Relaxed structures: AlP/Al0.5625Ga0.4375P on Al0.5Ga0.5P(001)

Each layer is strained to the substrate's lattice, and an alloy is one quasirandom cell.

Bulk Al0.5625Ga0.4375P, strained in its (001) plane (9 Al, 7 Ga and 16 P atoms), relaxed in r2SCAN+rVV10:
32
Lattice="7.7061 0 0 0 7.7061 0 0 0 10.9165" pbc="T T T"
Al -0.001 3.855 0.683
Ga 3.855 3.856 0.687
Al 3.855 7.705 0.687
Al 7.705 7.704 0.685
P 1.926 3.854 2.046
P 5.781 3.853 2.048
P 5.78 -0.001 2.052
P 1.927 7.704 2.05
Al 1.928 1.929 3.413
Ga 5.778 1.93 3.413
Ga 1.928 5.775 3.414
Ga 5.778 5.776 3.413
P 3.854 1.927 4.777
P 7.705 1.928 4.775
P 3.854 5.78 4.775
P 7.705 5.779 4.774
Al 3.855 -0.001 6.139
Al 7.704 0 6.139
Ga 3.855 3.855 6.136
Ga 7.704 3.855 6.136
P 1.928 0 7.503
P 1.927 3.853 7.5
P 5.779 3.852 7.502
P 5.779 7.704 7.505
Al 1.927 1.928 8.868
Al 5.779 1.927 8.87
Al 1.926 5.778 8.866
Ga 5.778 5.775 8.868
P 0 1.928 10.236
P 3.853 1.928 10.237
P 3.853 5.779 10.235
P 7.705 5.779 10.233

A superlattice of the two layers (37 Al, 11 Ga and 48 P atoms), relaxed in r2SCAN:
96
Lattice="7.706 0 0 0 7.706 0 0 0 32.8033" pbc="T T T"
Al 3.854 0 0.686
Al 7.705 0.001 0.684
Al 3.854 3.852 0.687
Al 7.705 3.853 0.686
P 1.926 0 2.052
P 1.926 3.853 2.053
P 5.78 3.854 2.056
P 5.78 7.705 2.055
Al 1.926 1.926 3.423
Al 5.78 1.926 3.423
Al 1.926 5.78 3.423
Al 5.78 5.78 3.425
P 0 1.926 4.792
P 3.853 1.926 4.792
P 0 5.78 4.793
P 3.853 5.78 4.793
Al 0 0 6.162
Al 3.853 0 6.162
Al 0 3.853 6.162
Al 3.853 3.853 6.162
P 1.927 0 7.531
P 5.78 0 7.531
P 1.926 3.853 7.531
P 5.78 3.853 7.531
Al 1.926 1.926 8.9
Al 5.78 1.926 8.9
Al 1.926 5.78 8.9
Al 5.78 5.78 8.9
P 0 1.926 10.269
P 3.853 1.927 10.269
P 0 5.78 10.27
P 3.853 5.78 10.269
Al 0 0 11.639
Al 3.853 0 11.638
Al 0 3.853 11.638
Al 3.853 3.853 11.638
P 1.928 0 13.008
P 5.778 0.001 13.008
P 1.927 3.853 13.007
P 5.779 3.853 13.006
Al 1.927 1.928 14.377
Al 5.779 1.928 14.377
Al 1.927 5.779 14.376
Al 5.779 5.779 14.375
P 0 1.926 15.744
P 3.853 1.925 15.745
P 3.854 5.781 15.743
P 7.705 5.781 15.742
Al 0.001 3.855 17.107
Ga 3.854 3.855 17.112
Al 0 7.705 17.113
Al 3.853 7.705 17.114
P 1.926 0.001 18.478
P 5.779 0 18.476
P 1.925 3.851 18.473
P 5.781 3.853 18.472
Al 1.928 1.929 19.841
Ga 5.778 1.93 19.839
Ga 1.928 5.775 19.839
Ga 5.778 5.775 19.838
P 3.854 1.926 21.204
P 7.705 1.928 21.203
P 3.853 5.781 21.202
P 7.705 5.78 21.201
Al 3.855 0 22.568
Al 7.704 0 22.568
Ga 3.855 3.856 22.563
Ga 7.703 3.856 22.563
P 1.928 0 23.931
P 1.926 3.853 23.929
P 5.779 3.851 23.93
P 5.779 7.705 23.933
Al 1.927 1.929 25.296
Al 5.779 1.927 25.299
Al 1.926 5.777 25.294
Ga 5.778 5.775 25.295
P 0 1.928 26.664
P 3.853 1.928 26.664
P 3.853 5.78 26.662
P 7.705 5.779 26.661
Al 0 3.855 28.027
Ga 3.856 3.856 28.031
Al 3.854 7.705 28.03
Al 7.705 7.704 28.029
P 5.78 -0.001 29.393
P 1.926 3.853 29.392
P 5.781 3.854 29.394
P 1.927 7.705 29.391
Al 1.928 1.926 30.757
Ga 5.778 1.927 30.758
Ga 1.928 5.778 30.759
Ga 5.778 5.779 30.759
P 0.001 1.928 32.123
P 3.852 1.927 32.125
P 0 5.778 32.124
P 3.853 5.779 32.126
